Relaxed surfaces of LaTh2Si6 (I41/amd)

Miller indices refer to the conventional cell with roughly a = 4.2 Å, c = 42.6 Å. A slab's termination, or an adsorbate's site, needn't be the most stable one. Unless it was free, the lattice is the bulk crystal's, which may come from another functional.

A (116) slab (8 La, 48 Si and 16 Th atoms), relaxed in r2SCAN:
72
Lattice="5.9197 0 0 0 23.2244 0 0 0 24.7871" pbc="T T F"
Si 4.453 5.943 7.743
Si 2.947 17.555 7.743
Si 2.851 2.106 7.792
Si 2.929 9.894 7.805
Si 4.548 13.718 7.792
Si 4.47 21.506 7.805
La 1.465 7.089 8.314
La 0.015 18.702 8.314
Th 5.868 3.187 8.478
Th 0.026 10.975 8.497
Th 1.532 14.799 8.478
Th 1.454 22.587 8.497
Si 2.886 4.307 8.61
Si 4.479 8.205 8.573
Si 4.514 15.919 8.61
Si 2.92 19.817 8.573
Si 4.422 0.471 8.679
Si 2.978 12.083 8.679
Si 1.492 4.81 10.545
Si 5.853 8.727 10.549
Si 5.908 16.422 10.545
Si 1.547 20.34 10.549
Si 5.832 0.965 10.591
Si 1.567 12.577 10.591
La 4.421 5.946 11.036
La 2.979 17.558 11.036
Th 2.904 2.071 11.068
Th 2.944 9.826 11.06
Th 4.496 13.684 11.068
Th 4.456 21.438 11.06
Si 1.447 7.085 11.435
Si 0.033 18.697 11.435
Si 5.894 3.184 11.49
Si 0.025 10.941 11.495
Si 1.506 14.796 11.49
Si 1.455 22.553 11.495
Si 2.934 7.592 13.297
Si 4.415 11.448 13.292
Si 4.466 19.204 13.297
Si 2.985 23.06 13.292
Si 4.407 3.692 13.352
Si 2.993 15.304 13.352
Th 5.904 0.951 13.727
Th 5.864 8.705 13.719
Th 1.496 12.563 13.727
Th 1.536 20.317 13.719
La 1.461 4.83 13.751
La 0.019 16.442 13.751
Si 2.893 2.049 14.238
Si 4.452 5.966 14.242
Si 2.873 9.812 14.196
Si 4.507 13.661 14.238
Si 2.948 17.578 14.242
Si 4.527 21.424 14.196
Si 1.462 10.305 16.108
Si 0.018 21.917 16.108
Si 1.52 2.571 16.214
Si 5.846 6.469 16.177
Si 5.88 14.183 16.214
Si 1.554 18.082 16.177
Th 2.908 7.589 16.309
Th 4.414 11.414 16.29
Th 4.491 19.202 16.309
Th 2.986 23.026 16.29
La 4.425 3.687 16.473
La 2.975 15.299 16.473
Si 5.889 0.882 16.983
Si 1.493 4.833 17.044
Si 5.811 8.671 16.995
Si 1.51 12.494 16.983
Si 5.907 16.445 17.044
Si 1.589 20.283 16.995

A (1 0 15) slab (10 La, 60 Si and 20 Th atoms), relaxed in r2SCAN:
90
Lattice="4.1858 0 0 -2.0929 38.0275 0 0 0 26.1146" pbc="T T F"
Si 2.092 10.675 7.791
Si 2.092 36.211 7.948
Si -0.002 23.422 7.976
Si 2.093 6.052 8.186
Th 0 8.353 8.231
La -0.002 33.726 8.182
Si 0 18.817 8.328
Si 2.092 31.331 8.254
Si 2.093 3.57 8.427
Th 2.091 21.086 8.427
Si -0.001 16.388 8.474
Si 2.091 28.856 8.468
Si -0.001 11.537 8.601
La 2.093 13.96 8.588
Th 0 1.256 8.813
Si 2.091 24.188 8.806
Th -0.002 26.512 8.825
Si -0.001 36.94 8.813
Si 2.093 7.248 10.192
Si 2.091 32.646 10.229
Th 0 4.93 10.344
Th 2.093 17.633 10.446
Si -0.001 19.971 10.377
La -0.001 30.255 10.426
Si 2.093 2.561 10.584
Si 0 15.261 10.57
Si 2.091 27.871 10.631
Si 0.001 12.856 10.673
Si 2.092 0.152 10.837
Si 2.091 25.464 10.829
La 2.094 10.404 10.961
Si 0 7.962 11.123
Th -0.002 23.049 11.134
Th 2.092 35.745 11.067
Si -0.001 33.31 11.201
Si 2.092 20.644 11.314
Si 2.093 3.83 12.549
Si 0 16.52 12.591
Th 0 1.467 12.737
Th 2.095 14.15 12.656
Si 2.093 29.211 12.655
La -0.001 26.801 12.803
Si 0.001 11.761 12.855
Si 2.091 24.384 12.985
Si 0 37.077 12.974
Si 0.002 9.348 13.13
Si 0 34.682 13.141
La 2.094 6.93 13.312
Si 2.092 21.97 13.259
Th 2.093 32.264 13.378
Si 0 4.521 13.46
Si 2.093 17.212 13.524
Th -0.002 19.581 13.459
Si 0 29.901 13.566
Si 0.001 13.088 14.801
Si 2.094 0.422 14.914
Th 2.095 10.682 14.981
Si 2.093 25.769 14.991
Th 2.094 36.014 15.047
La -0.001 23.328 15.154
Si 0.002 8.267 15.286
Si 0.001 33.579 15.277
Si 2.092 20.875 15.441
Si 0.002 5.86 15.484
Si 2.093 18.471 15.545
Si 0 31.171 15.53
La 2.094 3.477 15.689
Si 2.094 13.761 15.737
Th 0 16.099 15.669
Th 2.093 28.802 15.77
Si 0.002 1.086 15.885
Si 0 26.483 15.923
Th 2.095 7.219 17.289
Si 0.002 9.544 17.309
Th 2.093 32.475 17.302
Si 0.001 34.819 17.301
La 0 19.772 17.526
Si 2.094 22.194 17.514
Si 0.002 4.875 17.647
Si 2.093 17.343 17.641
Th 0.002 12.646 17.688
Si 0 30.161 17.687
Si 2.093 14.914 17.786
La 2.095 0.005 17.932
Si 0.001 2.4 17.861
Th 2.093 25.378 17.883
Si 0 27.68 17.929
Si 2.095 10.31 18.139
Si 2.094 35.548 18.166
Si 0.001 23.056 18.324

A (001) slab (2 La, 12 Si and 4 Th atoms), relaxed in r2SCAN:
18
Lattice="4.1858 0 0 0 4.1858 0 0 0 35.9261" pbc="T T F"
Si 0 0 7.967
Th 2.093 2.093 8.993
Si 0 0 10.24
Si 2.093 0 11.371
La 0 2.093 12.616
Si 2.093 0 13.795
Si 2.093 2.093 14.984
Th 0 0 16.168
Si 2.093 2.093 17.373
Si 0 2.093 18.553
Th 2.093 0 19.758
Si 0 2.093 20.942
Si 0 0 22.131
La 2.093 2.093 23.31
Si 0 0 24.555
Si 2.093 0 25.686
Th 0 2.093 26.933
Si 2.093 0 27.959

A (114) slab (8 La, 48 Si and 16 Th atoms), relaxed in r2SCAN with the first 28 atoms held:
72
Lattice="5.9197 0 0 2.9598 22.2614 0 0 0 27.2246" pbc="T T F"
Th 1.48 2.287 11.474
Si 5.92 19.499 11.616
Si 4.44 3.425 11.788
La 2.96 20.687 11.944
Si 7.4 15.688 12.1
Si 5.92 21.875 12.271
Th 4.44 16.826 12.414
Si 5.92 11.879 12.585
Si 7.4 17.971 12.73
Th 2.96 13.024 12.9
Si 1.48 7.975 13.043
Si 5.92 14.163 13.214
La 4.44 9.163 13.37
Si 5.92 4.163 13.527
Si 1.48 10.351 13.698
Th 2.96 5.302 13.841
Si 1.48 0.355 14.011
Si 5.92 6.447 14.156
Th 4.44 1.5 14.327
Si 2.96 18.712 14.469
Si 1.48 2.638 14.641
La 5.92 19.9 14.797
Si 4.44 14.901 14.953
Si 2.96 21.088 15.125
Th 7.4 16.039 15.267
Si 2.96 11.092 15.438
Si 4.44 17.184 15.583
Th 5.92 12.237 15.754
Si 5.787 5.699 7.835
Si 1.491 1.913 8.256
Th 2.917 6.765 8.388
Si 5.935 7.94 8.421
Si 2.933 20.282 8.692
Th 4.387 3.075 8.813
Si 1.442 4.181 8.871
La 5.911 21.492 9.137
Si 5.855 0.357 9.236
Si 4.521 16.507 9.161
Si 2.944 12.736 9.668
Th 7.433 17.649 9.731
Si 4.503 18.775 9.761
Si 4.401 8.8 10.083
Th 5.933 13.865 10.22
Si 2.963 15.002 10.276
La 1.491 9.965 10.515
Si 2.865 4.911 10.715
Si 4.491 11.202 10.705
Si 4.484 1.114 11.149
Th 5.887 6.082 11.05
Si 2.99 7.248 11.309
Si 4.418 7.186 15.92
Si 2.894 13.399 16.059
La 1.485 8.382 16.167
Si 2.944 3.336 16.469
Si 4.471 9.557 16.546
Th 5.923 4.538 16.612
Th 1.507 0.683 17.007
Si 7.454 21.807 16.979
Si 2.999 5.647 17.142
Si 5.857 17.941 17.478
Si 4.51 1.817 17.564
La 2.953 19.086 17.606
Si 7.394 14.096 17.906
Th 4.418 15.222 17.94
Si 5.899 20.284 18.046
Si 5.867 10.304 18.402
Th 2.932 11.425 18.421
Si 7.415 16.378 18.482
Si 1.414 6.48 18.766
La 4.433 7.624 19.007
Si 5.827 12.581 18.986
Si 1.543 8.765 19.364

A (1 0 21) slab (12 La, 72 Si and 24 Th atoms), relaxed in r2SCAN:
108
Lattice="4.1858 0 0 -2.0929 48.9104 0 0 0 25.6599" pbc="T T F"
Si 0 9.404 7.78
Si 0 41.748 7.944
La 2.093 11.659 8.015
Si 2.093 25.454 8.14
Si 0 46.383 8.078
Th 2.093 44.013 8.207
Si 0 48.818 8.182
Si 0 14.082 8.266
Si 2.093 30.085 8.312
Si 2.093 4.438 8.392
Th 0 27.713 8.409
Si 2.093 32.517 8.438
Th 0 2.152 8.542
Si 0 16.466 8.517
La 0 34.873 8.645
Si 2.093 37.262 8.695
Si 0 20.946 8.934
Th 2.093 18.65 8.993
Si 0 5.223 9.301
La 2.093 7.666 9.376
Si 0 37.899 9.641
Th 2.093 40.257 9.712
Si 0 10.215 9.921
Si 2.093 21.607 9.863
Th 0 23.954 9.925
Si 0 42.704 10.041
Si 0 12.629 10.145
Si 0 45.099 10.066
Si 2.093 26.407 10.231
Th 2.093 47.423 10.172
Si 2.093 0.813 10.349
Si 2.093 28.801 10.304
Th 2.093 14.979 10.401
La 0 31.146 10.434
Si 2.093 33.529 10.577
Si 0 17.262 10.733
Si 0 1.4 11.387
La 2.093 3.797 11.53
Si 0 6.163 11.535
Si 0 34.065 11.647
Si 0 8.566 11.682
Si 2.093 17.761 11.808
Th 2.093 36.443 11.777
Si 0 38.76 11.827
Si 0 41.161 11.869
Th 2.093 11.044 12.028
Th 0 20.133 12.019
Si 2.093 22.44 12.055
Si 2.093 24.862 12.069
Th 2.093 43.599 12.078
Si 0 45.964 12.209
Si 0 13.403 12.331
La 0 27.325 12.315
Si 2.093 29.717 12.492
Si 2.093 46.495 13.168
Si 2.093 13.897 13.329
La 0 48.886 13.345
Si 0 30.247 13.451
Si 0 2.438 13.591
Si 0 4.86 13.605
Th 2.093 7.168 13.641
Th 0 16.257 13.631
Th 2.093 32.612 13.582
Si 0 35.05 13.791
Si 0 37.451 13.833
Si 0 9.54 13.852
Th 2.093 39.768 13.882
Si 2.093 18.735 13.978
Si 0 42.146 14.013
Si 2.093 21.138 14.125
La 0 23.504 14.13
Si 2.093 25.9 14.273
Si 2.093 10.039 14.927
Si 2.093 42.682 15.083
La 0 45.065 15.226
Th 0 12.322 15.259
Si 0 26.487 15.311
Si 0 0.894 15.429
Si 2.093 47.41 15.356
Si 2.093 14.672 15.515
Th 2.093 28.788 15.488
Si 0 31.112 15.594
Si 0 33.507 15.619
Th 2.093 3.347 15.735
Si 2.093 17.086 15.739
Si 0 5.694 15.797
Th 2.093 35.954 15.948
Si 0 38.312 16.019
La 0 19.634 16.284
Si 2.093 22.078 16.359
Si 2.093 6.355 16.726
Th 0 8.65 16.667
Si 2.093 38.949 16.965
La 0 41.338 17.015
Si 2.093 10.835 17.143
Th 2.093 25.148 17.118
Si 2.093 43.695 17.222
Si 0 22.863 17.268
Si 2.093 46.126 17.348
Th 0 48.498 17.251
Si 2.093 13.219 17.394
Si 0 1.846 17.52
Si 0 27.394 17.478
Th 2.093 32.198 17.453
La 0 15.642 17.645
Si 0 29.829 17.582
Si 0 34.463 17.716
Si 2.093 17.897 17.88

A (118) slab (8 La, 48 Si and 16 Th atoms), relaxed in r2SCAN with the first 27 atoms held:
72
Lattice="5.9197 0 0 2.9598 24.5091 0 0 0 26.2699" pbc="T T F"
Si 1.48 9.031 11.244
Th 2.96 6.246 11.398
Si 1.48 3.469 11.556
Si 5.92 12.935 11.707
La 4.44 10.11 11.839
Si 5.92 7.285 11.971
Si 7.4 16.751 12.123
Th 2.96 13.974 12.281
Si 1.48 11.189 12.434
Si 5.92 20.571 12.54
Th 4.44 17.785 12.693
Si 5.92 15.008 12.851
Si 7.4 24.474 13.003
La 2.96 21.65 13.135
Si 7.4 18.825 13.267
Si 2.96 3.782 13.418
Th 1.48 1.005 13.577
Si 5.92 22.728 13.73
Si 4.44 7.601 13.836
Th 5.92 4.816 13.989
Si 4.44 2.039 14.147
Si 2.96 11.505 14.299
La 1.48 8.68 14.431
Si 2.96 5.855 14.563
Si 4.44 15.321 14.714
Th 5.92 12.544 14.872
Si 4.44 9.759 15.026
Si 4.446 2.876 7.827
La 5.894 0.182 8.133
Si 2.848 6.678 8.156
Si 2.9 1.128 8.448
Th 1.454 3.875 8.6
Si 4.443 10.486 8.59
Si 4.433 4.979 8.851
Th 5.874 7.671 8.991
Si 2.933 14.389 9.066
Si 2.885 8.75 9.258
La 1.474 11.548 9.298
Si 4.525 18.186 9.481
Si 4.482 12.629 9.693
Si 2.929 22.014 9.791
Th 5.925 15.372 9.868
Si 2.948 16.47 10.187
Th 7.424 19.185 10.278
Si 1.523 1.352 10.434
Si 4.474 20.274 10.559
La 5.942 23.083 10.556
Si 5.854 5.184 10.834
Th 4.465 2.428 11.036
Si 2.983 24.084 11.111
Th 7.401 16.376 15.243
Si 2.978 19.196 15.205
Si 2.877 13.61 15.438
Si 4.515 23.009 15.713
La 5.97 20.186 15.79
Si 4.406 17.357 15.911
Th 7.426 24.113 15.996
Si 5.908 2.328 16.085
Th 2.961 3.41 16.399
Si 2.95 21.318 16.377
Si 1.528 6.165 16.586
Si 1.54 0.586 16.804
La 4.433 7.235 16.977
Si 5.84 10.024 16.996
Si 5.898 4.404 17.207
Th 2.904 11.109 17.281
Si 7.347 13.77 17.417
Si 1.487 8.3 17.691
Th 4.355 14.898 17.721
Si 5.884 17.603 17.723
Si 5.775 12.081 18.111
Si 7.367 15.886 18.378

A (112) slab (8 La, 48 Si and 16 Th atoms), relaxed in r2SCAN:
72
Lattice="5.9197 0 0 0 21.663 0 0 0 27.705" pbc="T T F"
Si 5.848 20.068 7.914
La 2.955 21.231 8.115
Si 0.057 0.731 8.197
Si 2.841 5.415 8.761
Si 1.595 16.395 8.793
Si 2.991 7.712 9.055
Si 1.529 18.707 9.093
Th 5.881 6.534 9.168
Th 4.474 17.596 9.214
Si 4.382 1.724 9.706
Si 5.913 12.723 9.675
Si 4.406 4.075 10.048
Si 0.026 15.043 10.026
Th 1.437 2.9 10.07
Th 3.002 13.929 10.096
Si 1.442 8.813 10.544
La 4.454 10.04 10.797
Si 1.542 11.29 10.812
Si 2.936 19.654 10.844
Si 2.978 0.39 11.135
La 5.912 20.852 11.063
Si 5.832 5.038 11.744
Si 4.534 15.943 11.786
Th 2.931 6.232 11.91
Si 0.041 7.437 11.974
Th 1.533 17.132 12.008
Si 4.459 18.294 12.161
Si 2.908 12.221 12.595
Si 1.483 1.355 12.767
Th 5.917 13.39 12.847
Th 4.439 2.517 12.936
Si 1.467 3.729 13.037
Si 2.984 14.575 13.042
Si 4.436 8.407 13.56
La 1.477 9.625 13.738
Si 0.03 19.225 13.844
Si 4.41 10.844 13.861
La 2.963 20.443 13.967
Si 0.004 21.661 14.145
Si 2.973 4.676 14.668
Si 1.456 15.493 14.663
Th 0 5.888 14.769
Si 2.957 7.05 14.938
Th 4.443 16.678 14.858
Si 1.532 17.847 15.109
Si 5.9 11.774 15.544
Si 4.398 0.968 15.731
Th 2.906 12.937 15.697
Th 1.509 2.173 15.795
Si 5.825 14.126 15.919
Si 4.528 3.367 15.961
Si 1.461 8.015 16.57
La 4.447 9.216 16.642
Si 1.503 10.415 16.861
Si 2.898 18.778 16.893
La 5.906 20.028 16.908
Si 2.998 21.255 17.161
Th 3.003 5.505 17.635
Th 1.438 16.14 17.609
Si 0.034 4.33 17.657
Si 4.414 15.025 17.679
Si 0.058 6.681 17.999
Si 4.446 17.346 18.03
Th 4.478 1.871 18.537
Th 5.885 12.472 18.491
Si 1.449 0.693 18.65
Si 2.91 11.361 18.612
Si 1.599 2.99 18.944
Si 2.845 13.673 18.912
Si 4.383 7.674 19.508
La 1.485 8.837 19.59
Si 4.511 10 19.791
